Relaxed structures from a DFT study of the Al vacancy on fcc Al(210)

They can include metastable forms and reference structures, such as a clean host or a free molecule. Learned potentials proposed many of the starting structures, and made any amorphous part.

A slab (Al87), relaxed in r2SCAN with the first 32 atoms held:
87
Lattice="7.9898 8.9328 0 -7.9898 8.9328 0 0 0 24" pbc="T T F"
Al 0 0 6.5
Al -1.997 4.466 6.5
Al 1.997 4.466 6.5
Al -3.995 8.933 6.5
Al 0 8.933 6.5
Al 3.995 8.933 6.5
Al -1.997 13.399 6.5
Al 1.997 13.399 6.5
Al 0 2.68 7.393
Al -5.992 7.146 7.393
Al -1.997 7.146 7.393
Al 1.997 7.146 7.393
Al 5.992 7.146 7.393
Al -3.995 11.613 7.393
Al 0 11.613 7.393
Al 3.995 11.613 7.393
Al -3.995 5.36 8.287
Al 0 5.36 8.287
Al 3.995 5.36 8.287
Al -5.992 9.826 8.287
Al -1.997 9.826 8.287
Al 1.997 9.826 8.287
Al 5.992 9.826 8.287
Al 0 14.293 8.287
Al -1.997 3.573 9.18
Al 1.997 3.573 9.18
Al -3.995 8.04 9.18
Al 0 8.04 9.18
Al 3.995 8.04 9.18
Al -1.997 12.506 9.18
Al 1.997 12.506 9.18
Al 0 16.972 9.18
Al -0.001 1.831 10.08
Al -1.999 6.301 10.091
Al 1.995 6.3 10.096
Al -3.995 10.754 10.135
Al 0.001 10.764 10.08
Al 3.995 10.761 10.095
Al -1.995 15.232 10.096
Al 1.999 15.233 10.091
Al -3.994 4.535 10.953
Al 0.005 4.533 10.954
Al 3.995 4.532 10.971
Al -5.998 9.007 10.981
Al -1.992 9.007 10.981
Al 2.001 8.989 10.962
Al 5.989 8.989 10.962
Al -0.005 13.466 10.954
Al 2.003 2.764 11.839
Al -2.002 11.697 11.839
Al -2.005 2.764 11.852
Al -3.995 7.248 11.861
Al -0.017 7.235 11.868
Al 3.995 7.223 11.864
Al 2.006 11.698 11.852
Al 0.017 16.168 11.868
Al -0.021 1.018 12.717
Al -2 5.498 12.721
Al 1.994 5.497 12.742
Al 0.023 9.952 12.716
Al 3.995 9.952 12.744
Al -1.995 14.43 12.742
Al 2 14.431 12.72
Al -3.995 9.956 12.874
Al -0.007 3.712 13.614
Al 0.007 12.646 13.614
Al 3.995 12.638 13.625
Al -5.941 8.181 13.705
Al -2.047 8.182 13.705
Al 1.996 8.159 13.65
Al 5.993 8.159 13.65
Al -3.995 12.627 13.666
Al -3.995 6.352 14.589
Al -6.059 10.902 14.557
Al -1.931 10.903 14.558
Al 2.001 10.871 14.647
Al 5.988 10.87 14.647
Al -0.014 6.416 14.652
Al 3.995 6.389 14.668
Al 0.013 15.348 14.652
Al 0.013 0.17 15.312
Al -1.989 4.622 15.304
Al 1.975 4.621 15.319
Al -0.013 9.103 15.312
Al 3.994 9.078 15.324
Al -1.975 13.555 15.319
Al 1.991 13.556 15.303

A slab (Al87), relaxed in r2SCAN with the first 32 atoms held:
87
Lattice="7.9898 8.9328 0 -7.9898 8.9328 0 0 0 24" pbc="T T F"
Al 0 0 6.5
Al -1.997 4.466 6.5
Al 1.997 4.466 6.5
Al -3.995 8.933 6.5
Al 0 8.933 6.5
Al 3.995 8.933 6.5
Al -1.997 13.399 6.5
Al 1.997 13.399 6.5
Al 0 2.68 7.393
Al -5.992 7.146 7.393
Al -1.997 7.146 7.393
Al 1.997 7.146 7.393
Al 5.992 7.146 7.393
Al -3.995 11.613 7.393
Al 0 11.613 7.393
Al 3.995 11.613 7.393
Al -3.995 5.36 8.287
Al 0 5.36 8.287
Al 3.995 5.36 8.287
Al -5.992 9.826 8.287
Al -1.997 9.826 8.287
Al 1.997 9.826 8.287
Al 5.992 9.826 8.287
Al 0 14.293 8.287
Al -1.997 3.573 9.18
Al 1.997 3.573 9.18
Al -3.995 8.04 9.18
Al 0 8.04 9.18
Al 3.995 8.04 9.18
Al -1.997 12.506 9.18
Al 1.997 12.506 9.18
Al 0 16.972 9.18
Al -0.005 1.829 10.085
Al -1.997 6.295 10.087
Al 1.988 6.308 10.09
Al -3.988 10.751 10.128
Al -0.002 10.766 10.08
Al 3.991 10.77 10.094
Al -1.996 15.224 10.123
Al 2.003 15.227 10.075
Al 3.989 4.551 10.948
Al -3.985 4.523 10.952
Al -0.004 4.525 10.968
Al -6.002 9.001 10.968
Al -1.998 9.009 10.976
Al 1.997 9 10.956
Al 5.984 8.994 10.958
Al -0.005 13.466 10.976
Al 2.002 2.751 11.838
Al 3.995 7.237 11.822
Al 0.015 16.166 11.84
Al -1.989 2.765 11.866
Al -3.98 7.238 11.858
Al -0.027 7.238 11.869
Al -2.001 11.7 11.862
Al 1.988 11.706 11.864
Al -0.021 1.001 12.718
Al -1.977 5.481 12.728
Al 1.972 5.505 12.734
Al 0.011 9.952 12.711
Al 3.993 9.956 12.735
Al 2.022 14.401 12.694
Al -1.981 14.431 12.839
Al -3.999 9.949 12.861
Al 1.991 8.179 13.616
Al 5.986 8.153 13.636
Al 4.004 12.63 13.632
Al -3.979 12.703 13.564
Al 0.046 3.687 13.672
Al -5.95 8.147 13.658
Al -2.042 8.179 13.695
Al -0.044 12.636 13.683
Al 3.957 6.462 14.521
Al 0.059 15.339 14.541
Al -3.979 6.341 14.582
Al -6.087 10.793 14.583
Al -1.98 10.852 14.606
Al 1.991 10.878 14.644
Al 6 10.852 14.648
Al 0.02 6.396 14.66
Al -0.016 0.095 15.311
Al -1.971 4.603 15.307
Al 0.002 9.088 15.307
Al 3.988 9.089 15.315
Al 1.991 13.558 15.295
Al 2.094 4.609 15.376
Al -4.072 11.701 16.048

A slab (Al87), relaxed in r2SCAN with the first 32 atoms held:
87
Lattice="7.9898 8.9328 0 -7.9898 8.9328 0 0 0 24" pbc="T T F"
Al 0 0 6.5
Al -1.997 4.466 6.5
Al 1.997 4.466 6.5
Al -3.995 8.933 6.5
Al 0 8.933 6.5
Al 3.995 8.933 6.5
Al -1.997 13.399 6.5
Al 1.997 13.399 6.5
Al 0 2.68 7.393
Al -5.992 7.146 7.393
Al -1.997 7.146 7.393
Al 1.997 7.146 7.393
Al 5.992 7.146 7.393
Al -3.995 11.613 7.393
Al 0 11.613 7.393
Al 3.995 11.613 7.393
Al -3.995 5.36 8.287
Al 0 5.36 8.287
Al 3.995 5.36 8.287
Al -5.992 9.826 8.287
Al -1.997 9.826 8.287
Al 1.997 9.826 8.287
Al 5.992 9.826 8.287
Al 0 14.293 8.287
Al -1.997 3.573 9.18
Al 1.997 3.573 9.18
Al -3.995 8.04 9.18
Al 0 8.04 9.18
Al 3.995 8.04 9.18
Al -1.997 12.506 9.18
Al 1.997 12.506 9.18
Al 0 16.972 9.18
Al -0.014 1.827 10.081
Al -1.997 6.304 10.091
Al 1.987 6.304 10.086
Al -4.006 10.766 10.083
Al 0.012 10.766 10.083
Al 4.009 10.759 10.081
Al -1.997 15.24 10.098
Al 2.008 15.237 10.087
Al -3.987 4.527 10.95
Al 3.985 4.541 10.934
Al 0.009 13.474 10.934
Al -0.007 4.527 10.95
Al -6.016 8.992 10.961
Al -1.997 9.017 10.994
Al 2.022 8.992 10.961
Al 5.992 8.976 10.977
Al 1.958 2.755 11.833
Al 2.037 11.688 11.833
Al -1.997 2.776 11.866
Al 3.979 7.222 11.87
Al -3.965 7.251 11.878
Al -0.03 7.251 11.879
Al -1.998 11.692 11.858
Al 0.016 16.155 11.87
Al -0.019 1 12.732
Al -1.997 5.482 12.715
Al 1.977 5.493 12.705
Al -4.06 9.931 12.704
Al 0.064 9.932 12.705
Al 4.015 9.933 12.732
Al -1.997 14.409 12.747
Al 2.017 14.426 12.705
Al -4.054 12.65 13.543
Al 0.059 12.649 13.543
Al 0.016 3.686 13.637
Al 3.98 12.619 13.638
Al -5.971 8.135 13.694
Al 1.977 8.136 13.693
Al 5.992 8.13 13.665
Al -1.997 8.373 13.85
Al -3.94 6.382 14.576
Al -0.055 6.381 14.576
Al 4.041 6.352 14.659
Al 5.993 10.844 14.652
Al -5.991 10.852 14.664
Al 1.995 10.852 14.665
Al -0.047 15.285 14.659
Al -3.324 10.604 15.198
Al -0.672 10.605 15.199
Al -1.997 13.195 15.227
Al 0.008 0.127 15.321
Al -1.997 4.593 15.294
Al 1.981 4.662 15.296
Al 3.987 9.06 15.321
Al 2.014 13.594 15.296

A slab (Al179), relaxed in r2SCAN with the first 96 atoms held:
179
Lattice="11.9846 8.9328 0 -11.9846 8.9328 0 0 0 28" pbc="T T F"
Al -1.997 2.68 6.5
Al 1.997 2.68 6.5
Al -7.99 7.146 6.5
Al -3.995 7.146 6.5
Al 0 7.146 6.5
Al 3.995 7.146 6.5
Al 7.99 7.146 6.5
Al -5.992 11.613 6.5
Al -1.997 11.613 6.5
Al 1.997 11.613 6.5
Al 5.992 11.613 6.5
Al 0 16.079 6.5
Al 0 0.893 7.393
Al -5.992 5.36 7.393
Al -1.997 5.36 7.393
Al 1.997 5.36 7.393
Al 5.992 5.36 7.393
Al -7.99 9.826 7.393
Al -3.995 9.826 7.393
Al 0 9.826 7.393
Al 3.995 9.826 7.393
Al 7.99 9.826 7.393
Al -1.997 14.293 7.393
Al 1.997 14.293 7.393
Al -3.995 3.573 8.287
Al 0 3.573 8.287
Al 3.995 3.573 8.287
Al -9.987 8.04 8.287
Al -5.992 8.04 8.287
Al -1.997 8.04 8.287
Al 1.997 8.04 8.287
Al 5.992 8.04 8.287
Al 9.987 8.04 8.287
Al -3.995 12.506 8.287
Al 0 12.506 8.287
Al 3.995 12.506 8.287
Al -1.997 1.787 9.18
Al 1.997 1.787 9.18
Al -7.99 6.253 9.18
Al -3.995 6.253 9.18
Al 0 6.253 9.18
Al 3.995 6.253 9.18
Al 7.99 6.253 9.18
Al -5.992 10.719 9.18
Al -1.997 10.719 9.18
Al 1.997 10.719 9.18
Al 5.992 10.719 9.18
Al 0 15.186 9.18
Al 0 0 10.073
Al -5.992 4.466 10.073
Al -1.997 4.466 10.073
Al 1.997 4.466 10.073
Al 5.992 4.466 10.073
Al -7.99 8.933 10.073
Al -3.995 8.933 10.073
Al 0 8.933 10.073
Al 3.995 8.933 10.073
Al 7.99 8.933 10.073
Al -1.997 13.399 10.073
Al 1.997 13.399 10.073
Al 0 2.68 10.966
Al -5.992 7.146 10.966
Al -1.997 7.146 10.966
Al 1.997 7.146 10.966
Al 5.992 7.146 10.966
Al -7.99 11.613 10.966
Al -3.995 11.613 10.966
Al 0 11.613 10.966
Al 3.995 11.613 10.966
Al 7.99 11.613 10.966
Al -1.997 16.079 10.966
Al 1.997 16.079 10.966
Al -3.995 5.36 11.86
Al 0 5.36 11.86
Al 3.995 5.36 11.86
Al -9.987 9.826 11.86
Al -5.992 9.826 11.86
Al -1.997 9.826 11.86
Al 1.997 9.826 11.86
Al 5.992 9.826 11.86
Al 9.987 9.826 11.86
Al -3.995 14.293 11.86
Al 0 14.293 11.86
Al 3.995 14.293 11.86
Al -1.997 3.573 12.753
Al 1.997 3.573 12.753
Al -7.99 8.04 12.753
Al -3.995 8.04 12.753
Al 0 8.04 12.753
Al 3.995 8.04 12.753
Al 7.99 8.04 12.753
Al -5.992 12.506 12.753
Al -1.997 12.506 12.753
Al 1.997 12.506 12.753
Al 5.992 12.506 12.753
Al 0 16.972 12.753
Al -0.003 1.769 13.631
Al -5.992 6.24 13.643
Al -2.002 6.235 13.639
Al 1.999 6.237 13.638
Al 5.991 6.237 13.638
Al -3.992 10.702 13.631
Al 0 10.702 13.64
Al 3.995 10.699 13.64
Al 7.989 10.702 13.64
Al -1.993 15.168 13.638
Al 1.997 15.173 13.643
Al -7.99 10.69 13.675
Al -0.001 4.447 14.541
Al 3.995 4.447 14.545
Al -3.995 4.453 14.534
Al -1.995 8.91 14.542
Al 1.999 8.911 14.544
Al 5.991 8.911 14.544
Al 9.984 8.91 14.542
Al -3.994 13.38 14.54
Al 0 13.386 14.534
Al 3.995 13.38 14.54
Al -9.984 8.921 14.557
Al -5.995 8.921 14.557
Al -2.001 2.662 15.444
Al 2.003 2.662 15.431
Al -5.998 11.595 15.431
Al -1.994 11.595 15.444
Al -7.99 7.142 15.455
Al -4.013 7.142 15.464
Al -0.001 7.126 15.453
Al 3.995 7.127 15.45
Al 7.991 7.126 15.453
Al 2 11.598 15.454
Al 5.989 11.598 15.454
Al 0.018 16.076 15.464
Al -0.022 0.916 16.313
Al -5.982 5.38 16.319
Al -2.01 5.399 16.333
Al 2.002 5.383 16.335
Al 5.988 5.383 16.335
Al -3.973 9.849 16.312
Al 3.995 9.838 16.334
Al 0.006 9.853 16.337
Al 7.984 9.853 16.337
Al -1.985 14.332 16.333
Al 1.988 14.314 16.318
Al -7.99 9.84 16.473
Al -3.989 3.583 17.218
Al -0.017 3.605 17.203
Al 3.995 3.576 17.243
Al 1.997 8.05 17.23
Al 5.993 8.05 17.23
Al -1.995 8.056 17.231
Al 9.985 8.057 17.231
Al -3.978 12.538 17.203
Al -0.006 12.516 17.218
Al 3.995 12.51 17.224
Al -9.943 8.068 17.284
Al -6.037 8.068 17.285
Al 1.93 1.852 18.127
Al -7.99 6.227 18.141
Al -5.925 10.784 18.127
Al -2 1.833 18.222
Al -4.003 6.308 18.228
Al 0 6.296 18.229
Al 3.995 6.284 18.232
Al 7.99 6.296 18.229
Al -1.995 10.765 18.222
Al 1.996 10.757 18.228
Al 5.993 10.757 18.228
Al 0.008 15.241 18.227
Al 0.015 0.055 18.898
Al -5.974 4.506 18.901
Al -2.001 4.513 18.905
Al 1.987 4.499 18.908
Al 6.003 4.499 18.908
Al -4.009 8.986 18.898
Al 0 8.975 18.911
Al 3.995 8.969 18.911
Al 7.99 8.975 18.911
Al -1.993 13.447 18.904
Al 1.978 13.44 18.9

A slab (Al179), relaxed in r2SCAN with the first 96 atoms held:
179
Lattice="11.9846 8.9328 0 -11.9846 8.9328 0 0 0 28" pbc="T T F"
Al -1.997 2.68 6.5
Al 1.997 2.68 6.5
Al -7.99 7.146 6.5
Al -3.995 7.146 6.5
Al 0 7.146 6.5
Al 3.995 7.146 6.5
Al 7.99 7.146 6.5
Al -5.992 11.613 6.5
Al -1.997 11.613 6.5
Al 1.997 11.613 6.5
Al 5.992 11.613 6.5
Al 0 16.079 6.5
Al 0 0.893 7.393
Al -5.992 5.36 7.393
Al -1.997 5.36 7.393
Al 1.997 5.36 7.393
Al 5.992 5.36 7.393
Al -7.99 9.826 7.393
Al -3.995 9.826 7.393
Al 0 9.826 7.393
Al 3.995 9.826 7.393
Al 7.99 9.826 7.393
Al -1.997 14.293 7.393
Al 1.997 14.293 7.393
Al -3.995 3.573 8.287
Al 0 3.573 8.287
Al 3.995 3.573 8.287
Al -9.987 8.04 8.287
Al -5.992 8.04 8.287
Al -1.997 8.04 8.287
Al 1.997 8.04 8.287
Al 5.992 8.04 8.287
Al 9.987 8.04 8.287
Al -3.995 12.506 8.287
Al 0 12.506 8.287
Al 3.995 12.506 8.287
Al -1.997 1.787 9.18
Al 1.997 1.787 9.18
Al -7.99 6.253 9.18
Al -3.995 6.253 9.18
Al 0 6.253 9.18
Al 3.995 6.253 9.18
Al 7.99 6.253 9.18
Al -5.992 10.719 9.18
Al -1.997 10.719 9.18
Al 1.997 10.719 9.18
Al 5.992 10.719 9.18
Al 0 15.186 9.18
Al 0 0 10.073
Al -5.992 4.466 10.073
Al -1.997 4.466 10.073
Al 1.997 4.466 10.073
Al 5.992 4.466 10.073
Al -7.99 8.933 10.073
Al -3.995 8.933 10.073
Al 0 8.933 10.073
Al 3.995 8.933 10.073
Al 7.99 8.933 10.073
Al -1.997 13.399 10.073
Al 1.997 13.399 10.073
Al 0 2.68 10.966
Al -5.992 7.146 10.966
Al -1.997 7.146 10.966
Al 1.997 7.146 10.966
Al 5.992 7.146 10.966
Al -7.99 11.613 10.966
Al -3.995 11.613 10.966
Al 0 11.613 10.966
Al 3.995 11.613 10.966
Al 7.99 11.613 10.966
Al -1.997 16.079 10.966
Al 1.997 16.079 10.966
Al -3.995 5.36 11.86
Al 0 5.36 11.86
Al 3.995 5.36 11.86
Al -9.987 9.826 11.86
Al -5.992 9.826 11.86
Al -1.997 9.826 11.86
Al 1.997 9.826 11.86
Al 5.992 9.826 11.86
Al 9.987 9.826 11.86
Al -3.995 14.293 11.86
Al 0 14.293 11.86
Al 3.995 14.293 11.86
Al -1.997 3.573 12.753
Al 1.997 3.573 12.753
Al -7.99 8.04 12.753
Al -3.995 8.04 12.753
Al 0 8.04 12.753
Al 3.995 8.04 12.753
Al 7.99 8.04 12.753
Al -5.992 12.506 12.753
Al -1.997 12.506 12.753
Al 1.997 12.506 12.753
Al 5.992 12.506 12.753
Al 0 16.972 12.753
Al -0.005 1.766 13.628
Al -1.999 6.235 13.631
Al 1.992 6.239 13.637
Al 5.99 6.24 13.635
Al -3.984 10.701 13.636
Al 0.006 10.701 13.637
Al 3.99 10.703 13.645
Al 7.99 10.704 13.642
Al -1.987 15.164 13.641
Al 1.993 15.168 13.635
Al -5.993 6.223 13.68
Al -7.992 10.69 13.667
Al -0.001 4.438 14.532
Al 3.992 4.448 14.54
Al -5.992 8.925 14.532
Al 1.99 8.914 14.538
Al 5.989 8.912 14.54
Al 9.99 8.904 14.534
Al -3.992 13.378 14.537
Al 0.005 13.375 14.541
Al -4 4.449 14.55
Al -9.976 8.905 14.557
Al -2.002 8.907 14.551
Al 3.999 13.381 14.56
Al 1.999 2.655 15.42
Al -4.009 7.116 15.441
Al -5.998 11.604 15.411
Al -1.997 11.585 15.446
Al -2.015 2.658 15.45
Al -7.984 7.123 15.465
Al -0.016 7.125 15.459
Al 3.99 7.133 15.452
Al 7.99 7.123 15.453
Al 2.009 11.597 15.468
Al 5.987 11.606 15.46
Al 0.021 16.062 15.462
Al -0.025 0.906 16.304
Al -1.979 5.365 16.31
Al 2 5.382 16.331
Al 5.985 5.373 16.325
Al -0.006 9.846 16.339
Al 3.979 9.832 16.319
Al 7.994 9.827 16.314
Al -3.98 9.853 16.328
Al -1.989 14.315 16.334
Al 1.975 14.297 16.315
Al -8.002 9.849 16.445
Al -5.974 5.364 16.477
Al -0.002 3.581 17.187
Al 3.987 3.582 17.225
Al 1.98 8.04 17.222
Al 5.988 8.034 17.223
Al 9.993 8.029 17.222
Al -6.017 8.109 17.167
Al -3.985 12.53 17.197
Al -0.013 12.496 17.23
Al -4.02 3.547 17.265
Al -2.033 8.047 17.263
Al -9.945 8.056 17.268
Al 4.032 12.524 17.275
Al 1.936 1.837 18.12
Al 5.985 10.678 18.139
Al -5.959 10.81 18.096
Al -1.989 1.793 18.212
Al -3.896 6.209 18.157
Al -8.013 6.26 18.18
Al -0.006 6.281 18.224
Al 3.986 6.276 18.227
Al 7.99 6.28 18.226
Al -2.034 10.734 18.242
Al 1.996 10.748 18.222
Al 0.005 15.216 18.228
Al 0.026 0.025 18.89
Al -1.96 4.447 18.893
Al 1.981 4.484 18.901
Al 5.992 4.5 18.903
Al -0.016 8.964 18.906
Al 3.973 8.953 18.902
Al 8.001 8.957 18.897
Al -2.004 13.422 18.906
Al 1.99 13.424 18.895
Al -4.113 8.947 18.954
Al -5.909 7.062 19.641
